Relaxed structures: AlSb/Al0.4375Ga0.5625Sb on GaSb(001)

Each layer is strained to the substrate's lattice, and an alloy is one quasirandom cell.

A superlattice of the two layers (Al34Ga14Sb48), relaxed in r2SCAN:
96
Lattice="8.6394 0 0 0 8.6394 0 0 0 37.1351" pbc="T T T"
Al 4.322 4.321 0.786
Al 8.638 4.321 0.779
Al 4.322 8.638 0.786
Al 8.638 8.639 0.779
Sb 2.159 0 2.334
Sb 2.159 4.32 2.335
Sb 6.482 4.323 2.339
Sb 6.482 8.637 2.338
Al 2.16 2.16 3.889
Al 6.481 2.16 3.889
Al 2.16 6.48 3.89
Al 6.482 6.48 3.893
Sb 0.001 2.16 5.444
Sb 4.321 2.16 5.443
Sb 0.002 6.48 5.446
Sb 4.32 6.48 5.445
Al 0.001 0.001 6.999
Al 4.321 0.001 6.998
Al 0.001 4.32 6.999
Al 4.321 4.32 6.998
Sb 2.161 0.001 8.553
Sb 6.481 0 8.553
Sb 2.161 4.32 8.553
Sb 6.481 4.32 8.553
Al 2.161 2.16 10.107
Al 6.481 2.16 10.107
Al 2.161 6.48 10.107
Al 6.481 6.48 10.107
Sb 0.001 2.16 11.662
Sb 4.321 2.16 11.661
Sb 0.001 6.48 11.663
Sb 4.321 6.48 11.661
Al 0.001 0 13.217
Al 4.321 0.001 13.215
Al 0.001 4.32 13.218
Al 4.321 4.32 13.215
Sb 2.163 0.001 14.772
Sb 6.478 0.001 14.77
Sb 2.163 4.32 14.772
Sb 6.478 4.319 14.771
Al 2.163 2.16 16.328
Al 6.477 2.16 16.328
Al 2.163 6.48 16.326
Al 6.477 6.48 16.323
Sb 0 2.159 17.875
Sb 4.32 2.159 17.887
Sb 4.323 6.481 17.882
Sb 8.637 6.48 17.87
Ga 4.322 4.323 19.422
Al 8.638 4.323 19.421
Ga 4.322 8.637 19.427
Al 8.638 8.636 19.423
Sb 6.472 0 20.971
Sb 2.17 4.326 20.958
Sb 6.469 4.319 20.966
Sb 2.167 8.632 20.964
Al 2.166 2.163 22.504
Ga 6.469 2.163 22.505
Ga 2.168 6.476 22.5
Ga 6.47 6.476 22.502
Sb 8.628 2.166 24.036
Sb 0 6.473 24.024
Sb 4.319 6.479 24.041
Sb 4.328 2.16 24.052
Ga 4.324 4.324 25.574
Ga 8.634 4.324 25.57
Ga 4.325 8.635 25.575
Al 8.634 8.635 25.575
Sb 2.169 0 27.111
Sb 2.161 4.319 27.103
Sb 6.477 4.327 27.114
Sb 6.469 8.63 27.123
Al 2.166 2.162 28.659
Al 6.473 2.16 28.664
Al 2.163 6.478 28.655
Ga 6.468 6.475 28.658
Sb 0 2.16 30.203
Sb 4.319 2.162 30.222
Sb 4.326 6.477 30.211
Sb 8.627 6.479 30.19
Al 8.635 4.325 31.746
Al 8.635 8.634 31.746
Ga 4.323 4.324 31.754
Ga 4.323 8.635 31.752
Sb 6.472 -0.001 33.297
Sb 2.166 4.329 33.284
Sb 6.472 4.32 33.296
Sb 2.166 8.629 33.285
Al 2.166 2.16 34.824
Ga 6.472 2.16 34.829
Ga 2.166 6.479 34.827
Ga 6.472 6.479 34.829
Sb 4.325 2.16 36.376
Sb 8.633 2.16 36.364
Sb 0 6.48 36.358
Sb 4.319 6.48 36.37
